Relaxed structures from a DFT study of interstitial H in amorphous Ga2O3

They can include metastable forms and reference structures, such as a clean host or a free molecule. Learned potentials proposed many of the starting structures, and made any amorphous part.

A periodic cell (Ga72HO108, charge +1), relaxed in HSE06:
181
Lattice="12.8758 0 0 0 12.8758 0 0 0 12.8758" pbc="T T T"
O 12.707 6.27 0.048
O 0.104 3.081 0.053
Ga 1.085 7.681 0.118
O 3.009 3.519 0.169
O 2.513 9.007 0.228
Ga 11.052 9.402 0.224
O 7.9 6.225 0.312
O 1.919 0.792 0.363
O 1.123 11.372 0.39
H 1.594 12.247 0.617
Ga 11.357 2.283 0.754
O 2.557 6.562 0.848
Ga 3.842 7.896 0.799
Ga 1.59 2.484 0.916
Ga 4.787 3.162 0.947
O 12.005 0.495 1.024
O 12.751 8.966 0.973
O 8.297 12.078 0.975
O 4.794 1.276 1.122
O 10.783 4.332 1.141
Ga 6.728 7.403 1.177
Ga 6.943 10.801 1.203
O 6.372 4.116 1.302
O 7.573 9.049 1.391
O 9.543 2.083 1.475
Ga 12.199 5.426 1.535
O 10.4 9.331 1.941
Ga 1.143 10.328 2.021
Ga 8.85 0.518 2.148
Ga 2.65 5.215 2.137
O 4.797 8.657 2.165
O 5.543 11.468 2.183
O 3.855 3.791 2.515
O 0.82 4.859 2.47
Ga 5.526 0.403 2.601
O 11.387 6.719 2.578
O 2.702 11.014 2.554
O 11.756 2.368 2.662
Ga 11.923 8.455 2.735
O 7.202 1.15 2.821
O 1.58 2.386 2.773
O 6.299 6.478 2.75
Ga 8.819 9.212 2.845
Ga 11.981 0.195 2.879
Ga 7.013 4.756 2.872
Ga 10.006 3.201 3.04
O 8.837 4.73 3.072
O 0.926 8.716 3.111
Ga 4.233 10.342 3.103
O 12.786 11.325 3.129
O 10.174 12.786 3.299
O 3.377 6.334 3.449
O 8.005 10.663 3.549
Ga 0.128 3.397 3.559
O 8.853 7.52 3.646
Ga 10.087 5.996 3.716
Ga 4.921 7.426 3.713
Ga 3.19 2.487 3.783
O 4.402 1.018 3.923
O 11.201 4.4 4.072
O 6.44 3.667 4.272
O 11.371 9.13 4.42
Ga 7.395 2.024 4.536
O 9.243 2.157 4.454
O 3.753 8.853 4.454
O 12.258 0.847 4.638
Ga 1.982 8.429 4.561
O 6.197 8.38 4.716
Ga 12.59 10.475 4.796
O 4.62 11.219 4.811
Ga 10.368 0.689 5.082
Ga 7.679 7.401 5.102
Ga 7.767 11.463 5.15
O 6.89 0.306 5.249
O 2.281 1.392 5.154
O 3.116 3.825 5.218
Ga 3.201 5.642 5.198
O 0.417 3.831 5.337
Ga 3.605 12.795 5.348
O 10.754 6.46 5.429
O 1.816 6.871 5.503
O 4.991 6.073 5.588
O 1.112 9.588 5.705
Ga 5.183 9.671 5.719
Ga 10.536 8.239 5.812
Ga 11.846 4.931 5.902
O 7.753 5.669 5.855
O 9.31 12.127 5.918
Ga 0.577 0.203 5.963
Ga 6.215 4.519 5.981
O 8.738 8.507 6.139
O 12.069 11.658 6.083
O 2.1 11.967 6.104
Ga 1.725 2.833 6.202
O 6.806 10.461 6.42
O 6.846 2.693 6.57
Ga 6.269 0.847 6.884
O 10.408 1.353 6.895
O 4.514 0.412 7.042
O 0.564 1.585 7.174
O 4.548 8.683 7.159
O 11.27 9.114 7.226
Ga 1.88 10.401 7.245
O 12.825 5.96 7.288
Ga 1.397 7.062 7.327
O 11.039 4.181 7.461
Ga 5.005 6.878 7.523
Ga 9.308 0.032 7.607
O 3.031 6.181 7.633
Ga 7.527 9.141 7.56
Ga 8.282 6.041 7.672
O 6.901 7.341 7.684
O 5.258 4.878 7.759
Ga 11.659 10.868 7.772
O 2.394 3.19 7.891
O 7.662 0.675 8.063
Ga 11.041 2.487 8.182
O 9.899 6.624 8.239
O 1.42 8.656 8.249
O 0.54 11.29 8.193
Ga 7.815 2.653 8.33
O 3.452 10.77 8.274
Ga 3.416 4.577 8.366
O 7.744 4.532 8.534
Ga 11.544 5.638 8.634
Ga 3.868 12.551 8.643
O 10.441 11.972 8.659
Ga 10.517 8.425 8.807
O 8.884 9.22 8.82
Ga 1.281 2.01 8.914
Ga 4.581 9.325 8.971
O 6.402 9.889 9.102
O 9.423 2.34 9.233
O 2.239 0.381 9.264
O 12.35 2.277 9.427
O 6.235 2.606 9.373
Ga 6.005 4.441 9.482
O 11.873 7.389 9.491
O 4.815 7.457 9.457
O 11.611 9.946 9.645
Ga 0.385 8.962 9.818
Ga 0.991 12.005 9.797
O 5.261 12.603 9.86
O 4.072 4.395 10.037
O 12.273 4.989 10.278
Ga 7.821 9.678 10.272
O 1.598 2.969 10.535
Ga 10.686 11.585 10.536
O 1.452 10.415 10.586
O 4.261 9.736 10.8
O 12.489 12.62 10.788
Ga 5.818 1.617 10.87
O 6.504 5.508 10.892
Ga 5.851 7.226 10.934
O 8.931 10.897 10.935
Ga 12.652 3.3 11.01
Ga 9.19 1.932 11.065
O 7.538 8.073 11.124
Ga 5.233 11.283 11.123
O 3.976 1.493 11.206
Ga 3.283 3.24 11.226
O 0.655 7.831 11.228
O 10.075 5.821 11.348
Ga 11.903 6.645 11.254
O 7.445 0.974 11.392
O 9.889 0.272 11.468
O 10.847 2.791 11.768
Ga 2.734 10.285 11.838
O 8.416 3.523 11.907
Ga 8.928 7.133 11.939
O 5.544 3.221 12.033
O 10.456 8.151 11.968
Ga 8.27 12.283 11.977
O 6.672 11.022 12.189
O 11.197 10.987 12.326
O 3.839 11.693 12.33
Ga 9.964 4.346 12.37
Ga 6.932 4.461 12.419
Ga 12.482 12.24 12.58
O 5.341 7.389 12.74
Ga 3.611 0.555 12.753

A periodic cell (Ga72HO108, charge +1), relaxed in r2SCAN:
181
Lattice="12.8758 0 0 0 12.8758 0 0 0 12.8758" pbc="T T T"
O 12.733 6.21 0.036
O 1.686 0.845 0.08
O 0.043 3.167 0.059
Ga 1.095 7.653 0.147
O 2.972 3.505 0.155
O 2.55 8.936 0.247
Ga 11.103 9.513 0.169
O 7.939 6.218 0.33
O 1.276 11.139 0.334
Ga 11.333 2.237 0.708
Ga 3.868 7.851 0.821
Ga 1.526 2.491 0.867
Ga 4.735 3.16 0.925
O 2.574 6.513 0.86
O 12.021 0.48 1.003
O 12.712 8.872 0.954
O 8.259 12.06 0.957
O 4.62 1.269 1.103
Ga 6.908 10.771 1.139
O 10.72 4.338 1.179
Ga 6.766 7.381 1.198
O 6.339 4.107 1.303
O 9.519 2.057 1.423
O 7.567 9.047 1.392
Ga 12.185 5.397 1.53
O 10.392 9.385 1.893
Ga 1.184 10.407 2.024
Ga 8.83 0.499 2.123
O 5.496 11.456 2.116
Ga 2.626 5.226 2.185
O 4.763 8.675 2.21
Ga 5.5 0.403 2.498
O 3.853 3.821 2.516
O 0.798 4.846 2.506
O 11.722 2.368 2.629
O 11.365 6.706 2.564
O 1.574 2.34 2.732
Ga 11.899 8.451 2.665
Ga 11.951 0.202 2.843
O 7.169 1.151 2.758
O 6.275 6.483 2.768
Ga 8.834 9.248 2.835
Ga 6.974 4.755 2.877
Ga 9.981 3.221 2.98
O 2.614 11.028 2.965
O 8.796 4.737 3.077
O 0.903 8.774 3.105
Ga 4.252 10.342 3.134
O 12.762 11.346 3.123
O 10.147 12.772 3.288
O 3.34 6.377 3.485
Ga 0.105 3.358 3.555
O 8.841 7.541 3.633
O 7.987 10.676 3.557
Ga 10.065 6.003 3.708
Ga 3.192 2.518 3.752
Ga 4.916 7.433 3.764
O 4.48 1.086 3.879
O 11.173 4.393 4.07
O 6.398 3.66 4.275
O 9.204 2.162 4.404
O 11.322 9.1 4.387
Ga 7.354 2.014 4.482
Ga 1.976 8.427 4.526
O 3.754 8.863 4.535
O 12.226 0.885 4.607
O 6.204 8.413 4.737
Ga 12.525 10.433 4.758
O 4.7 11.254 4.822
H 2.089 11.4 4.86
Ga 10.316 0.708 5.056
O 2.366 1.413 5.142
Ga 7.686 7.424 5.106
O 6.888 0.314 5.239
O 3.096 3.857 5.207
Ga 3.179 5.675 5.249
Ga 7.759 11.456 5.168
Ga 3.759 0.024 5.29
O 0.378 3.771 5.347
O 10.722 6.456 5.435
O 1.746 6.88 5.482
O 4.996 6.099 5.584
O 1.097 9.59 5.706
O 2.109 11.893 5.718
Ga 10.525 8.236 5.828
Ga 5.189 9.688 5.766
Ga 0.481 0.184 5.919
Ga 11.805 4.909 5.884
O 7.748 5.681 5.861
O 9.307 12.127 5.934
Ga 6.213 4.524 5.984
O 12.041 11.646 6.044
Ga 1.74 2.823 6.189
O 8.731 8.529 6.162
O 6.804 10.486 6.474
O 6.844 2.703 6.588
Ga 6.305 0.851 6.892
O 10.405 1.369 6.872
O 4.528 0.427 7.024
O 0.632 1.504 7.15
O 4.542 8.68 7.199
O 11.281 9.135 7.225
O 12.792 5.931 7.28
Ga 1.357 7.025 7.307
Ga 1.874 10.23 7.306
O 10.958 4.206 7.447
Ga 5.029 6.882 7.542
Ga 9.337 0.032 7.631
O 3.012 6.155 7.563
Ga 7.537 9.161 7.613
Ga 8.282 6.048 7.683
O 6.91 7.354 7.722
O 5.253 4.883 7.761
Ga 11.686 10.89 7.79
O 2.376 3.188 7.887
O 7.676 0.664 8.086
O 0.616 11.37 8.063
Ga 10.996 2.516 8.173
O 3.459 10.788 8.167
Ga 7.801 2.666 8.336
O 9.888 6.667 8.253
O 1.425 8.606 8.264
Ga 3.406 4.573 8.358
O 7.738 4.545 8.56
Ga 11.508 5.656 8.632
Ga 3.891 12.552 8.635
O 10.517 12.04 8.704
Ga 10.524 8.473 8.834
Ga 1.272 2.002 8.914
O 8.904 9.296 8.857
Ga 4.576 9.317 9.015
O 2.277 0.395 9.226
O 9.408 2.349 9.234
O 6.409 9.885 9.15
O 12.337 2.31 9.376
O 6.219 2.6 9.382
Ga 5.991 4.441 9.499
O 4.805 7.434 9.476
O 11.883 7.42 9.491
O 11.694 10.002 9.621
Ga 1.032 12 9.738
Ga 0.402 8.953 9.861
O 5.269 12.591 9.855
O 4.054 4.398 10.034
O 12.262 5.009 10.253
Ga 7.841 9.738 10.348
O 1.568 2.978 10.524
O 1.521 10.405 10.491
Ga 10.819 11.687 10.635
O 4.184 9.752 10.797
O 12.624 12.707 10.79
Ga 5.787 1.585 10.874
O 6.492 5.51 10.909
Ga 5.87 7.243 10.947
Ga 12.623 3.322 10.992
O 9.06 10.87 11.029
Ga 9.163 1.959 11.07
O 7.556 8.086 11.134
Ga 5.189 11.258 11.126
O 3.937 1.476 11.186
Ga 3.258 3.227 11.212
O 0.68 7.809 11.244
Ga 11.914 6.656 11.264
O 7.431 0.962 11.396
O 10.088 5.851 11.371
O 9.901 0.322 11.481
O 10.825 2.824 11.744
O 8.396 3.539 11.901
O 10.478 8.221 11.939
O 5.523 3.203 12.029
Ga 8.96 7.183 11.969
Ga 2.591 10.361 11.982
Ga 8.304 12.285 11.962
O 6.698 10.95 12.105
O 11.45 11.101 12.337
Ga 9.938 4.372 12.39
Ga 6.906 4.458 12.426
O 3.864 11.69 12.382
Ga 0.039 12.358 12.621
Ga 3.434 0.529 12.709
O 5.377 7.378 12.768

A periodic cell (Ga72HO108, charge +1), relaxed in HSE06:
181
Lattice="12.8758 0 0 0 12.8758 0 0 0 12.8758" pbc="T T T"
O 12.738 6.206 0.034
O 1.693 0.834 0.098
O 0.049 3.145 0.05
O 2.975 3.49 0.145
Ga 1.096 7.65 0.138
O 2.553 8.921 0.208
Ga 11.109 9.497 0.181
O 7.939 6.227 0.325
O 1.258 11.124 0.34
Ga 11.346 2.236 0.719
Ga 3.868 7.856 0.807
Ga 1.531 2.482 0.867
Ga 4.735 3.159 0.916
O 2.578 6.521 0.868
O 12.023 0.475 1.013
O 12.713 8.853 0.963
O 8.251 12.071 0.951
O 4.626 1.27 1.099
Ga 6.907 10.779 1.137
O 10.74 4.333 1.177
Ga 6.769 7.386 1.187
O 6.332 4.119 1.3
O 9.535 2.064 1.434
O 7.558 9.054 1.4
Ga 12.188 5.407 1.531
O 10.395 9.375 1.902
Ga 1.18 10.424 2.041
Ga 8.829 0.508 2.113
O 5.504 11.462 2.125
Ga 2.63 5.236 2.191
O 4.748 8.688 2.199
Ga 5.503 0.409 2.493
O 3.849 3.826 2.5
O 0.802 4.856 2.502
O 11.734 2.364 2.641
O 11.371 6.707 2.57
O 1.584 2.361 2.729
Ga 11.904 8.449 2.673
O 7.172 1.154 2.753
O 6.28 6.491 2.756
Ga 8.832 9.244 2.834
Ga 11.937 0.196 2.852
Ga 6.979 4.762 2.87
Ga 9.992 3.223 2.985
O 2.617 11.038 2.958
O 8.802 4.739 3.069
O 0.901 8.795 3.122
Ga 4.251 10.357 3.137
O 12.754 11.345 3.136
O 10.134 12.786 3.285
Ga 0.118 3.368 3.546
O 3.362 6.381 3.484
O 8.843 7.542 3.641
O 7.999 10.668 3.57
Ga 3.204 2.532 3.75
Ga 10.066 6.002 3.706
Ga 4.92 7.455 3.733
O 4.486 1.088 3.868
O 11.174 4.396 4.065
O 6.416 3.67 4.275
O 9.203 2.17 4.407
O 11.336 9.089 4.397
Ga 7.356 2.018 4.468
Ga 1.986 8.447 4.535
O 3.762 8.872 4.524
O 12.206 0.857 4.62
O 6.199 8.399 4.739
Ga 12.529 10.425 4.766
O 4.685 11.254 4.831
H 2.062 11.433 4.855
Ga 10.303 0.717 5.057
O 2.411 1.451 5.138
Ga 7.685 7.42 5.109
O 6.892 0.326 5.237
O 3.082 3.886 5.194
Ga 3.199 5.693 5.244
Ga 7.761 11.463 5.167
Ga 3.752 0.038 5.285
O 0.37 3.764 5.339
O 10.725 6.449 5.43
O 1.779 6.902 5.494
O 5.003 6.089 5.61
O 1.121 9.615 5.709
O 2.082 11.94 5.697
Ga 10.524 8.225 5.825
Ga 5.192 9.687 5.761
Ga 0.441 0.166 5.946
Ga 11.806 4.903 5.881
O 7.747 5.684 5.868
O 9.3 12.147 5.932
Ga 6.217 4.527 5.989
O 12.032 11.62 6.06
Ga 1.745 2.831 6.177
O 8.735 8.514 6.164
O 6.814 10.474 6.459
O 6.831 2.715 6.594
Ga 6.302 0.866 6.883
O 10.415 1.364 6.883
O 4.533 0.421 7.021
O 0.65 1.502 7.137
O 4.558 8.683 7.201
O 11.276 9.12 7.224
O 12.795 5.935 7.272
Ga 1.365 7.019 7.313
Ga 1.863 10.224 7.33
O 10.977 4.201 7.447
Ga 5.032 6.882 7.547
Ga 9.338 0.036 7.633
O 3.013 6.165 7.593
Ga 7.539 9.154 7.606
Ga 8.279 6.047 7.686
O 6.914 7.353 7.718
O 5.248 4.887 7.778
Ga 11.676 10.872 7.802
O 2.365 3.204 7.879
O 7.678 0.679 8.068
O 0.604 11.368 8.069
Ga 10.988 2.519 8.18
O 3.452 10.787 8.157
Ga 7.792 2.671 8.34
O 9.89 6.649 8.251
O 1.406 8.602 8.264
Ga 3.405 4.576 8.363
O 7.729 4.546 8.559
Ga 11.518 5.651 8.626
Ga 3.885 12.548 8.627
O 10.499 12.018 8.703
Ga 10.525 8.451 8.823
Ga 1.274 2.003 8.898
O 8.907 9.27 8.851
Ga 4.593 9.32 9.012
O 6.423 9.884 9.141
O 2.268 0.39 9.22
O 9.4 2.357 9.236
O 12.338 2.3 9.368
O 6.218 2.603 9.387
Ga 5.983 4.438 9.504
O 4.825 7.443 9.481
O 11.874 7.405 9.496
O 11.689 9.988 9.618
Ga 1.024 12.001 9.74
Ga 0.395 8.949 9.865
O 5.252 12.589 9.855
O 4.046 4.382 10.037
O 12.254 4.995 10.25
Ga 7.851 9.722 10.332
O 1.562 2.969 10.512
O 1.512 10.406 10.491
Ga 10.804 11.679 10.64
O 4.182 9.771 10.778
O 12.614 12.683 10.8
Ga 5.787 1.592 10.876
O 6.481 5.499 10.918
Ga 12.622 3.308 10.986
Ga 5.881 7.235 10.951
O 9.039 10.874 11.017
Ga 9.163 1.956 11.07
O 7.565 8.079 11.131
Ga 5.181 11.266 11.129
O 3.943 1.477 11.194
Ga 3.244 3.215 11.206
O 0.667 7.802 11.241
Ga 11.917 6.64 11.263
O 7.429 0.964 11.388
O 10.098 5.846 11.393
O 9.886 0.314 11.472
O 10.829 2.812 11.749
O 8.407 3.535 11.913
O 5.538 3.193 12.034
Ga 8.966 7.177 11.972
O 10.474 8.215 11.952
Ga 2.583 10.364 11.977
Ga 8.288 12.284 11.956
O 6.683 10.969 12.115
O 11.432 11.087 12.341
Ga 6.912 4.446 12.426
Ga 9.952 4.359 12.394
O 3.849 11.69 12.377
Ga 0.019 12.339 12.629
Ga 3.436 0.53 12.713
O 5.381 7.391 12.764

A periodic cell (Ga72HO108, charge +1), relaxed in r2SCAN:
181
Lattice="12.8758 0 0 0 12.8758 0 0 0 12.8758" pbc="T T T"
O 12.729 6.232 0.02
O 1.681 0.854 0.094
O 0.037 3.193 0.075
Ga 1.093 7.665 0.123
O 2.968 3.521 0.177
Ga 11.072 9.531 0.158
O 7.92 6.227 0.34
O 2.544 8.941 0.258
O 1.271 11.144 0.288
Ga 11.317 2.255 0.717
Ga 3.862 7.844 0.821
Ga 1.519 2.499 0.871
Ga 4.728 3.16 0.95
O 2.57 6.508 0.859
O 12.694 8.896 0.905
O 12.017 0.505 1
O 8.278 12.059 0.973
O 4.602 1.273 1.151
O 10.715 4.33 1.173
Ga 6.736 7.388 1.211
Ga 6.918 10.784 1.161
O 6.34 4.093 1.31
O 9.509 2.059 1.449
O 7.56 9.046 1.395
Ga 12.185 5.386 1.498
O 10.389 9.369 1.896
Ga 1.189 10.345 1.948
Ga 8.827 0.496 2.149
O 5.504 11.449 2.145
Ga 2.611 5.218 2.184
O 4.788 8.629 2.21
O 0.785 4.851 2.499
O 11.354 6.689 2.535
Ga 5.473 0.394 2.554
O 3.844 3.83 2.551
Ga 11.908 8.424 2.625
O 1.565 2.35 2.736
O 11.721 2.361 2.651
Ga 11.965 0.223 2.838
O 7.153 1.143 2.779
O 6.261 6.456 2.775
Ga 8.827 9.232 2.829
Ga 6.979 4.738 2.881
O 2.622 10.94 2.876
Ga 9.976 3.209 3.004
O 0.935 8.646 2.975
O 12.749 11.321 3.034
O 8.798 4.728 3.085
Ga 4.258 10.307 3.127
O 10.163 12.769 3.298
O 3.242 6.421 3.517
Ga 0.099 3.373 3.558
O 8.848 7.531 3.635
O 8.005 10.67 3.561
Ga 10.072 5.994 3.701
Ga 3.168 2.483 3.77
Ga 4.936 7.39 3.802
O 4.416 1.031 3.933
O 11.17 4.388 4.076
O 6.402 3.648 4.279
Ga 2.054 8.207 4.309
O 9.214 2.146 4.42
O 11.397 9.061 4.383
Ga 7.366 2.005 4.5
O 3.771 8.812 4.524
O 12.257 0.828 4.626
O 6.228 8.4 4.746
Ga 12.449 10.516 4.673
O 4.667 11.211 4.828
H 1.866 10.451 5.023
Ga 10.352 0.696 5.072
O 2.268 1.371 5.146
Ga 7.71 7.419 5.119
O 6.906 0.299 5.246
O 3.089 3.823 5.226
Ga 7.783 11.451 5.172
O 0.387 3.802 5.341
Ga 3.145 5.647 5.3
Ga 3.652 12.802 5.343
O 10.731 6.454 5.43
O 1.297 9.742 5.415
O 4.976 6.09 5.547
O 1.686 6.871 5.485
Ga 10.547 8.232 5.825
Ga 5.206 9.674 5.764
Ga 11.81 4.915 5.892
O 7.748 5.676 5.868
O 9.336 12.108 5.942
Ga 0.59 0.188 5.951
Ga 6.215 4.515 5.982
O 12.094 11.617 6.061
O 2.146 11.938 6.092
Ga 1.707 2.816 6.205
O 8.756 8.535 6.16
O 6.818 10.483 6.47
O 6.844 2.698 6.588
Ga 6.296 0.84 6.886
O 10.397 1.369 6.878
O 4.531 0.432 7.039
O 0.56 1.557 7.177
O 4.554 8.691 7.206
O 11.307 9.124 7.221
O 12.8 5.938 7.293
Ga 1.345 7.065 7.305
Ga 1.937 10.421 7.32
O 10.974 4.199 7.452
O 2.998 6.155 7.526
Ga 5.04 6.899 7.549
Ga 9.331 0.032 7.635
Ga 7.549 9.166 7.612
Ga 8.286 6.042 7.691
O 6.921 7.359 7.714
O 5.248 4.904 7.752
Ga 11.676 10.885 7.801
O 2.378 3.191 7.892
O 7.669 0.661 8.085
O 1.387 8.71 8.141
O 0.568 11.364 8.149
Ga 11.017 2.503 8.176
Ga 7.798 2.656 8.34
O 9.892 6.66 8.257
O 3.514 10.801 8.282
Ga 3.399 4.583 8.358
O 7.729 4.54 8.557
Ga 11.513 5.649 8.636
O 10.504 12.034 8.708
Ga 3.908 12.59 8.66
Ga 10.534 8.47 8.836
Ga 1.263 2.018 8.927
O 8.915 9.291 8.854
Ga 4.596 9.335 9.037
O 2.275 0.414 9.239
O 9.409 2.351 9.233
O 6.426 9.892 9.151
O 12.33 2.313 9.414
O 6.214 2.602 9.39
Ga 5.988 4.443 9.496
O 4.802 7.441 9.472
O 11.902 7.418 9.474
O 11.67 9.986 9.639
Ga 0.416 8.985 9.829
Ga 1.038 12.025 9.781
O 5.285 12.617 9.893
O 4.052 4.41 10.031
O 12.255 5.015 10.263
Ga 7.854 9.735 10.346
O 1.573 3.001 10.538
O 1.549 10.407 10.481
Ga 10.808 11.695 10.638
O 4.228 9.734 10.846
O 12.61 12.719 10.807
Ga 5.779 1.579 10.88
O 6.49 5.514 10.905
Ga 5.864 7.246 10.95
Ga 12.623 3.334 11.009
O 9.053 10.876 11.036
Ga 9.156 1.966 11.069
O 7.548 8.09 11.135
O 3.928 1.483 11.213
Ga 3.268 3.241 11.229
Ga 11.912 6.674 11.249
O 0.701 7.821 11.209
Ga 5.199 11.27 11.152
O 7.427 0.978 11.419
O 10.082 5.863 11.376
O 9.891 0.329 11.478
O 10.817 2.828 11.754
O 8.384 3.549 11.899
O 10.46 8.233 11.929
O 5.498 3.215 12.038
Ga 8.946 7.186 11.98
Ga 2.61 10.36 11.976
Ga 8.299 12.293 11.976
O 6.704 10.974 12.134
Ga 9.927 4.378 12.384
Ga 6.891 4.461 12.428
O 11.42 11.126 12.351
O 3.865 11.699 12.394
Ga 0.022 12.366 12.63
Ga 3.43 0.533 12.738
O 5.364 7.361 12.764

A periodic cell (Ga72HO108, charge +1), relaxed in HSE06:
181
Lattice="12.8758 0 0 0 12.8758 0 0 0 12.8758" pbc="T T T"
O 12.734 6.229 0.014
O 1.687 0.844 0.112
O 0.04 3.172 0.063
Ga 1.094 7.662 0.11
O 2.968 3.508 0.169
O 2.546 8.926 0.225
Ga 11.082 9.515 0.166
O 7.921 6.238 0.336
O 1.249 11.127 0.289
Ga 11.325 2.257 0.723
Ga 3.862 7.846 0.809
Ga 1.52 2.49 0.869
Ga 4.729 3.155 0.944
O 2.574 6.511 0.859
O 12.699 8.878 0.915
O 12.016 0.503 1.007
O 8.273 12.072 0.97
O 4.608 1.27 1.152
O 10.732 4.328 1.166
Ga 6.74 7.393 1.205
Ga 6.92 10.792 1.162
O 6.33 4.108 1.308
O 7.553 9.053 1.406
O 9.52 2.066 1.459
Ga 12.189 5.394 1.495
O 10.395 9.359 1.9
Ga 1.186 10.363 1.964
Ga 8.825 0.506 2.143
Ga 2.617 5.217 2.176
O 4.777 8.633 2.201
O 5.518 11.453 2.159
O 3.834 3.817 2.535
O 0.79 4.851 2.486
O 11.366 6.689 2.542
Ga 5.474 0.396 2.557
Ga 11.913 8.423 2.632
O 1.564 2.358 2.734
O 11.728 2.361 2.656
Ga 11.954 0.222 2.843
O 7.154 1.143 2.781
O 6.271 6.463 2.768
Ga 8.83 9.229 2.829
O 2.639 10.955 2.841
Ga 6.986 4.743 2.875
Ga 9.985 3.211 3.008
O 0.932 8.676 3
O 12.747 11.325 3.047
O 8.806 4.73 3.077
Ga 4.26 10.313 3.126
O 10.154 12.785 3.297
Ga 0.104 3.383 3.548
O 3.272 6.404 3.503
O 8.853 7.532 3.64
O 8.024 10.662 3.576
Ga 10.076 5.994 3.697
Ga 3.164 2.478 3.765
Ga 4.934 7.401 3.775
O 4.408 1.025 3.929
O 11.173 4.391 4.071
O 6.421 3.656 4.28
Ga 2.047 8.256 4.342
O 9.215 2.153 4.424
O 11.397 9.059 4.387
Ga 7.37 2.01 4.494
O 3.774 8.818 4.51
O 12.246 0.81 4.63
O 6.218 8.383 4.747
Ga 12.441 10.513 4.678
O 4.66 11.204 4.833
Ga 10.347 0.706 5.074
O 2.274 1.37 5.147
Ga 7.707 7.414 5.116
H 1.84 10.505 5.112
O 6.91 0.308 5.246
O 3.075 3.827 5.209
Ga 7.788 11.457 5.173
O 0.383 3.798 5.333
Ga 3.163 5.646 5.267
Ga 3.651 12.8 5.344
O 10.738 6.451 5.421
O 1.289 9.751 5.439
O 1.735 6.886 5.493
O 4.976 6.075 5.565
Ga 10.543 8.224 5.821
Ga 5.212 9.668 5.76
Ga 11.814 4.914 5.888
O 7.744 5.679 5.872
O 9.333 12.127 5.941
Ga 0.587 0.185 5.95
Ga 6.218 4.521 5.987
O 12.102 11.608 6.069
O 2.138 11.925 6.074
Ga 1.707 2.818 6.196
O 8.756 8.516 6.161
O 6.83 10.469 6.455
O 6.831 2.708 6.594
Ga 6.293 0.854 6.879
O 10.403 1.37 6.888
O 4.535 0.423 7.039
O 0.577 1.553 7.168
O 4.564 8.695 7.207
O 11.296 9.124 7.214
O 12.805 5.952 7.28
Ga 1.362 7.06 7.31
Ga 1.931 10.422 7.348
O 10.997 4.198 7.451
Ga 9.333 0.038 7.635
O 3.003 6.172 7.572
Ga 5.032 6.898 7.557
Ga 7.55 9.156 7.605
Ga 8.281 6.044 7.692
O 6.917 7.356 7.709
O 5.241 4.907 7.765
Ga 11.673 10.88 7.804
O 2.368 3.206 7.882
O 7.672 0.675 8.068
O 1.377 8.709 8.144
Ga 11.007 2.511 8.182
O 9.894 6.648 8.248
O 0.562 11.368 8.156
Ga 7.789 2.662 8.343
O 3.513 10.803 8.279
Ga 3.396 4.586 8.365
O 7.719 4.543 8.553
Ga 11.523 5.652 8.626
O 10.491 12.017 8.705
Ga 3.906 12.588 8.662
Ga 10.537 8.458 8.821
O 8.916 9.267 8.848
Ga 1.264 2.02 8.914
Ga 4.612 9.339 9.037
O 6.438 9.892 9.141
O 2.269 0.411 9.237
O 9.4 2.36 9.234
O 12.331 2.307 9.404
O 6.214 2.606 9.396
Ga 5.98 4.442 9.499
O 11.893 7.409 9.475
O 4.821 7.452 9.479
O 11.669 9.977 9.63
Ga 0.412 8.986 9.829
Ga 1.03 12.029 9.786
O 5.271 12.618 9.9
O 4.046 4.392 10.034
O 12.247 5.006 10.257
Ga 7.863 9.72 10.329
O 1.567 2.995 10.525
O 1.542 10.412 10.481
Ga 10.792 11.69 10.639
O 4.226 9.752 10.832
O 12.6 12.699 10.816
Ga 5.78 1.587 10.884
O 6.477 5.503 10.914
Ga 12.621 3.326 11
Ga 5.874 7.24 10.955
O 9.03 10.884 11.02
Ga 9.155 1.964 11.068
O 7.555 8.086 11.133
O 3.933 1.484 11.225
Ga 3.253 3.229 11.225
Ga 11.913 6.664 11.245
O 0.687 7.819 11.203
Ga 5.192 11.277 11.161
O 7.426 0.981 11.413
O 10.089 5.861 11.392
O 9.878 0.323 11.468
O 10.818 2.82 11.756
O 8.393 3.547 11.911
O 10.458 8.227 11.94
O 5.513 3.202 12.046
Ga 8.951 7.183 11.981
Ga 2.601 10.363 11.975
Ga 8.286 12.295 11.972
O 6.691 10.994 12.148
Ga 9.938 4.37 12.384
Ga 6.895 4.45 12.429
O 11.401 11.112 12.351
O 3.85 11.7 12.392
Ga -0.001 12.348 12.636
Ga 3.432 0.533 12.745
O 5.369 7.373 12.763
